Relaxed structures from a DFT study of Si2H6 adsorbed on Si-terminated C54-TiSi2(111) precovered with 8.8 Si per nm²

They can include metastable forms and reference structures, such as a clean host or a free molecule. Learned potentials proposed many of the starting structures, and made any amorphous part.

A slab (H6Si62Ti24), relaxed in rev-vdW-DF2 with the first 30 atoms held:
92
Lattice="11.8869 0 0 -3.2621 11.4608 0 0 0 25" pbc="T T F"
Si 0.07 2.651 6
Si 6.014 2.651 6
Si 2.945 6.471 6
Si 8.889 6.471 6
Si -0.123 10.292 6
Si 5.82 10.292 6
Si 3.042 1.896 6.934
Si 8.986 1.896 6.934
Si -0.026 5.716 6.934
Si 5.917 5.716 6.934
Si 2.849 9.536 6.934
Si 8.792 9.536 6.934
Ti 5.072 0.384 7.256
Ti 11.016 0.384 7.256
Ti 2.004 4.204 7.256
Ti 7.947 4.204 7.256
Ti -1.065 8.024 7.256
Ti 4.879 8.024 7.256
Ti -0.968 3.448 8.19
Ti 4.975 3.448 8.19
Ti 1.907 7.269 8.19
Ti 7.85 7.269 8.19
Ti -1.162 11.089 8.19
Ti 4.782 11.089 8.19
Si 1.062 1.936 8.512
Si 7.005 1.936 8.512
Si 3.937 5.757 8.512
Si 9.88 5.757 8.512
Si 0.868 9.577 8.512
Si 6.812 9.577 8.512
Si 4.017 1.184 9.428
Si 9.96 1.183 9.428
Si 0.947 5.003 9.428
Si 6.891 5.004 9.428
Si -2.12 8.824 9.428
Si 3.822 8.825 9.427
Si 2.915 3.442 9.703
Si 8.858 3.441 9.703
Si -0.153 7.262 9.703
Si 5.788 7.263 9.7
Si 2.721 11.082 9.702
Si 8.665 11.082 9.701
Si -0.042 2.653 10.684
Si 5.904 2.655 10.686
Si 2.834 6.474 10.684
Si 8.781 6.476 10.683
Si -0.233 10.295 10.685
Si 5.709 10.295 10.683
Ti 2.024 1.16 10.99
Ti 7.967 1.159 10.989
Ti -1.046 4.979 10.992
Ti 4.898 4.98 10.992
Ti 1.83 8.8 10.991
Ti 7.774 8.802 10.989
Ti 4.933 0.386 11.933
Ti 10.877 0.384 11.928
Ti 1.863 4.205 11.932
Ti 7.806 4.207 11.932
Ti -1.204 8.025 11.934
Ti 4.737 8.026 11.931
Si 3.924 2.742 12.176
Si 9.864 2.74 12.179
Si 0.855 6.562 12.175
Si 6.798 6.566 12.161
Si -2.212 10.383 12.174
Si 3.73 10.383 12.173
Si 0.958 1.893 13.2
Si 6.905 1.896 13.203
Si 3.828 5.714 13.201
Si 9.772 5.712 13.202
Si 0.763 9.534 13.202
Si 6.705 9.536 13.198
Si 2.867 0.423 13.569
Si 8.814 0.423 13.566
Si -0.206 4.242 13.567
Si 5.74 4.245 13.57
Si 2.673 8.063 13.569
Si 8.616 8.069 13.567
Si 4.806 1.964 14.348
Si 10.752 1.952 14.346
Si 1.731 5.784 14.348
Si 7.662 5.799 14.327
Si -1.334 9.604 14.347
Si 4.608 9.605 14.343
H 8.242 3.167 15.841
H -1.666 6.268 16.596
H -0.306 4.306 17.027
Si 8.463 3.639 17.244
Si 10.343 5.036 17.434
H 7.232 4.354 17.699
H 8.666 2.434 18.107
H -1.403 5.45 18.863

A slab (H6Si62Ti24), relaxed in rev-vdW-DF2 with the first 30 atoms held:
92
Lattice="11.8869 0 0 -3.2621 11.4608 0 0 0 25" pbc="T T F"
Si 0.07 2.651 6
Si 6.014 2.651 6
Si 2.945 6.471 6
Si 8.889 6.471 6
Si -0.123 10.292 6
Si 5.82 10.292 6
Si 3.042 1.896 6.934
Si 8.986 1.896 6.934
Si -0.026 5.716 6.934
Si 5.917 5.716 6.934
Si 2.849 9.536 6.934
Si 8.792 9.536 6.934
Ti 5.072 0.384 7.256
Ti 11.016 0.384 7.256
Ti 2.004 4.204 7.256
Ti 7.947 4.204 7.256
Ti -1.065 8.024 7.256
Ti 4.879 8.024 7.256
Ti -0.968 3.448 8.19
Ti 4.975 3.448 8.19
Ti 1.907 7.269 8.19
Ti 7.85 7.269 8.19
Ti -1.162 11.089 8.19
Ti 4.782 11.089 8.19
Si 1.062 1.936 8.512
Si 7.005 1.936 8.512
Si 3.937 5.757 8.512
Si 9.88 5.757 8.512
Si 0.868 9.577 8.512
Si 6.812 9.577 8.512
Si 4.015 1.183 9.428
Si 9.96 1.184 9.428
Si 0.949 5.004 9.427
Si 6.89 5.004 9.427
Si -2.121 8.824 9.428
Si 3.822 8.825 9.428
Si 2.915 3.442 9.703
Si 8.857 3.441 9.7
Si -0.153 7.262 9.701
Si 5.789 7.262 9.702
Si 2.72 11.083 9.702
Si 8.665 11.082 9.704
Si -0.038 2.656 10.683
Si 5.903 2.654 10.683
Si 2.835 6.475 10.684
Si 8.777 6.474 10.681
Si -0.236 10.294 10.685
Si 5.711 10.296 10.685
Ti 2.023 1.159 10.994
Ti 7.968 1.161 10.992
Ti -1.045 4.981 10.987
Ti 4.898 4.979 10.991
Ti 1.83 8.801 10.991
Ti 7.773 8.799 10.991
Ti 4.93 0.384 11.933
Ti 10.876 0.387 11.932
Ti 1.864 4.205 11.933
Ti 7.806 4.205 11.929
Ti -1.206 8.024 11.929
Ti 4.739 8.027 11.933
Si 3.923 2.741 12.174
Si 9.869 2.746 12.166
Si 0.855 6.563 12.173
Si 6.798 6.562 12.17
Si -2.217 10.38 12.181
Si 3.731 10.385 12.172
Si 0.953 1.892 13.206
Si 6.897 1.893 13.2
Si 3.832 5.714 13.202
Si 9.775 5.716 13.197
Si 0.761 9.532 13.201
Si 6.707 9.535 13.201
Si 2.863 0.42 13.572
Si 8.811 0.428 13.569
Si -0.204 4.247 13.563
Si 5.741 4.242 13.57
Si 2.672 8.063 13.569
Si 8.616 8.06 13.567
Si 4.801 1.962 14.345
Si 10.736 1.975 14.339
Si 1.734 5.784 14.345
Si 7.677 5.774 14.334
Si 4.606 9.607 14.342
Si -1.333 9.595 14.351
H 7.92 10.828 15.785
H 6.177 7.689 16.666
Si 7.464 10.571 17.187
H 8.521 7.565 17.291
H 6.163 11.279 17.392
Si 7.229 8.267 17.557
H 8.481 11.149 18.118
H 6.837 8.022 18.978

A slab (H6Si62Ti24), relaxed in rev-vdW-DF2 with the first 30 atoms held:
92
Lattice="11.8869 0 0 -3.2621 11.4608 0 0 0 25" pbc="T T F"
Si 0.07 2.651 6
Si 6.014 2.651 6
Si 2.945 6.471 6
Si 8.889 6.471 6
Si -0.123 10.292 6
Si 5.82 10.292 6
Si 3.042 1.896 6.934
Si 8.986 1.896 6.934
Si -0.026 5.716 6.934
Si 5.917 5.716 6.934
Si 2.849 9.536 6.934
Si 8.792 9.536 6.934
Ti 5.072 0.384 7.256
Ti 11.016 0.384 7.256
Ti 2.004 4.204 7.256
Ti 7.947 4.204 7.256
Ti -1.065 8.024 7.256
Ti 4.879 8.024 7.256
Ti -0.968 3.448 8.19
Ti 4.975 3.448 8.19
Ti 1.907 7.269 8.19
Ti 7.85 7.269 8.19
Ti -1.162 11.089 8.19
Ti 4.782 11.089 8.19
Si 1.062 1.936 8.512
Si 7.005 1.936 8.512
Si 3.937 5.757 8.512
Si 9.88 5.757 8.512
Si 0.868 9.577 8.512
Si 6.812 9.577 8.512
Si 4.017 1.183 9.428
Si 9.959 1.184 9.427
Si 0.948 5.003 9.427
Si 6.891 5.004 9.428
Si -2.121 8.825 9.428
Si 3.822 8.824 9.428
Si 2.915 3.441 9.701
Si 8.858 3.442 9.702
Si -0.154 7.262 9.703
Si 5.79 7.262 9.703
Si 2.722 11.082 9.703
Si 8.663 11.083 9.7
Si -0.041 2.654 10.682
Si 5.904 2.655 10.685
Si 2.833 6.473 10.684
Si 8.779 6.475 10.686
Si -0.231 10.297 10.683
Si 5.709 10.295 10.684
Ti 2.024 1.161 10.989
Ti 7.967 1.16 10.991
Ti -1.045 4.979 10.989
Ti 4.899 4.98 10.99
Ti 1.829 8.799 10.992
Ti 7.773 8.8 10.992
Ti 4.933 0.384 11.934
Ti 10.874 0.386 11.931
Ti 1.865 4.204 11.928
Ti 7.808 4.206 11.933
Ti -1.206 8.027 11.932
Ti 4.737 8.025 11.932
Si 3.925 2.743 12.174
Si 9.867 2.743 12.173
Si 0.852 6.56 12.179
Si 6.799 6.562 12.176
Si -2.214 10.386 12.161
Si 3.73 10.382 12.175
Si 0.955 1.895 13.198
Si 6.9 1.893 13.202
Si 3.833 5.713 13.2
Si 9.78 5.716 13.203
Si 0.76 9.532 13.203
Si 6.702 9.534 13.201
Si 2.866 0.428 13.567
Si 8.809 0.422 13.569
Si -0.198 4.243 13.566
Si 5.742 4.244 13.569
Si 2.669 8.062 13.567
Si 8.615 8.065 13.57
Si 4.803 1.963 14.347
Si 10.745 1.964 14.343
Si 1.74 5.771 14.346
Si 7.681 5.785 14.347
Si -1.35 9.619 14.327
Si 4.606 9.604 14.348
H -0.768 6.989 15.82
H 1.216 10.069 16.607
H 2.582 8.107 17.023
Si -0.537 7.432 17.23
Si 1.341 8.831 17.435
H -1.764 8.137 17.709
H -0.326 6.21 18.067
H 1.48 9.232 18.868

A slab (H6Si62Ti24), relaxed in rev-vdW-DF2 with the first 30 atoms held:
92
Lattice="11.8869 0 0 -3.2621 11.4608 0 0 0 25" pbc="T T F"
Si 0.07 2.651 6
Si 6.014 2.651 6
Si 2.945 6.471 6
Si 8.889 6.471 6
Si -0.123 10.292 6
Si 5.82 10.292 6
Si 3.042 1.896 6.934
Si 8.986 1.896 6.934
Si -0.026 5.716 6.934
Si 5.917 5.716 6.934
Si 2.849 9.536 6.934
Si 8.792 9.536 6.934
Ti 5.072 0.384 7.256
Ti 11.016 0.384 7.256
Ti 2.004 4.204 7.256
Ti 7.947 4.204 7.256
Ti -1.065 8.024 7.256
Ti 4.879 8.024 7.256
Ti -0.968 3.448 8.19
Ti 4.975 3.448 8.19
Ti 1.907 7.269 8.19
Ti 7.85 7.269 8.19
Ti -1.162 11.089 8.19
Ti 4.782 11.089 8.19
Si 1.062 1.936 8.512
Si 7.005 1.936 8.512
Si 3.937 5.757 8.512
Si 9.88 5.757 8.512
Si 0.868 9.577 8.512
Si 6.812 9.577 8.512
Si 4.016 1.184 9.428
Si 9.96 1.183 9.428
Si 0.946 5.003 9.428
Si 6.892 5.004 9.428
Si -2.119 8.824 9.427
Si 3.822 8.825 9.427
Si 2.914 3.442 9.702
Si 8.859 3.442 9.704
Si -0.154 7.262 9.703
Si 5.789 7.261 9.7
Si 2.72 11.082 9.702
Si 8.665 11.082 9.701
Si -0.043 2.653 10.685
Si 5.904 2.655 10.685
Si 2.834 6.474 10.684
Si 8.781 6.476 10.683
Si -0.233 10.296 10.685
Si 5.709 10.294 10.681
Ti 2.023 1.161 10.991
Ti 7.967 1.158 10.991
Ti -1.045 4.98 10.994
Ti 4.9 4.981 10.992
Ti 1.83 8.8 10.991
Ti 7.774 8.802 10.987
Ti 4.932 0.386 11.933
Ti 10.875 0.383 11.929
Ti 1.862 4.205 11.933
Ti 7.807 4.207 11.932
Ti -1.204 8.025 11.933
Ti 4.738 8.025 11.928
Si 3.924 2.744 12.172
Si 9.864 2.74 12.182
Si 0.855 6.562 12.175
Si 6.801 6.566 12.166
Si -2.213 10.383 12.173
Si 3.73 10.382 12.17
Si 0.954 1.891 13.201
Si 6.901 1.895 13.201
Si 3.828 5.713 13.2
Si 9.771 5.712 13.206
Si 0.764 9.534 13.202
Si 6.707 9.536 13.197
Si 2.866 0.422 13.569
Si 8.81 0.419 13.567
Si -0.205 4.24 13.572
Si 5.743 4.249 13.569
Si 2.673 8.062 13.569
Si 8.615 8.068 13.563
Si 4.799 1.966 14.342
Si 1.733 5.783 14.346
Si 7.668 5.796 14.339
Si -1.334 9.605 14.346
Si 4.609 9.594 14.335
Si 10.748 1.955 14.351
H 8.117 3.193 15.796
H 6.371 0.048 16.649
Si 7.647 2.932 17.192
H 5.446 11.388 17.303
H 6.344 3.637 17.387
Si 7.411 0.626 17.555
H 8.655 3.507 18.135
H 7.001 0.378 18.97

A slab (H6Si62Ti24), relaxed in rev-vdW-DF2 with the first 30 atoms held:
92
Lattice="11.8869 0 0 -3.2621 11.4608 0 0 0 25" pbc="T T F"
Si 0.07 2.651 6
Si 6.014 2.651 6
Si 2.945 6.471 6
Si 8.889 6.471 6
Si -0.123 10.292 6
Si 5.82 10.292 6
Si 3.042 1.896 6.934
Si 8.986 1.896 6.934
Si -0.026 5.716 6.934
Si 5.917 5.716 6.934
Si 2.849 9.536 6.934
Si 8.792 9.536 6.934
Ti 5.072 0.384 7.256
Ti 11.016 0.384 7.256
Ti 2.004 4.204 7.256
Ti 7.947 4.204 7.256
Ti -1.065 8.024 7.256
Ti 4.879 8.024 7.256
Ti -0.968 3.448 8.19
Ti 4.975 3.448 8.19
Ti 1.907 7.269 8.19
Ti 7.85 7.269 8.19
Ti -1.162 11.089 8.19
Ti 4.782 11.089 8.19
Si 1.062 1.936 8.512
Si 7.005 1.936 8.512
Si 3.937 5.757 8.512
Si 9.88 5.757 8.512
Si 0.868 9.577 8.512
Si 6.812 9.577 8.512
Si 4.016 1.183 9.428
Si 9.96 1.184 9.428
Si 0.948 5.004 9.428
Si 6.89 5.003 9.428
Si -2.122 8.825 9.427
Si 3.824 8.824 9.427
Si 2.916 3.442 9.704
Si 8.857 3.442 9.703
Si -0.155 7.261 9.7
Si 5.79 7.262 9.703
Si 2.721 11.082 9.701
Si 8.664 11.082 9.702
Si -0.039 2.655 10.685
Si 5.901 2.653 10.685
Si 2.837 6.476 10.683
Si 8.777 6.474 10.684
Si -0.234 10.294 10.681
Si 5.71 10.296 10.685
Ti 2.023 1.158 10.991
Ti 7.967 1.16 10.991
Ti -1.044 4.981 10.992
Ti 4.898 4.98 10.994
Ti 1.83 8.802 10.987
Ti 7.773 8.8 10.991
Ti 4.931 0.383 11.929
Ti 10.876 0.386 11.933
Ti 1.864 4.207 11.932
Ti 7.805 4.205 11.933
Ti -1.205 8.025 11.929
Ti 4.739 8.025 11.933
Si 3.92 2.74 12.182
Si 9.868 2.744 12.173
Si 0.857 6.566 12.166
Si 6.798 6.562 12.175
Si -2.213 10.382 12.17
Si 3.73 10.383 12.173
Si 0.957 1.895 13.201
Si 6.898 1.892 13.201
Si 3.828 5.712 13.206
Si 9.772 5.713 13.2
Si 0.763 9.536 13.197
Si 6.707 9.534 13.202
Si 2.867 0.419 13.567
Si 8.809 0.422 13.569
Si -0.201 4.249 13.569
Si 5.738 4.24 13.572
Si 2.671 8.068 13.563
Si 8.617 8.062 13.569
Si 10.743 1.966 14.342
Si 1.724 5.796 14.339
Si 7.676 5.783 14.346
Si -1.334 9.595 14.335
Si 4.609 9.604 14.345
Si 4.805 1.955 14.351
H 2.175 3.194 15.784
H 0.445 0.049 16.672
Si 1.724 2.936 17.187
H -0.47 11.393 17.287
H 0.42 3.636 17.395
Si 1.499 0.63 17.559
H 2.74 3.519 18.115
H 1.114 0.384 18.982
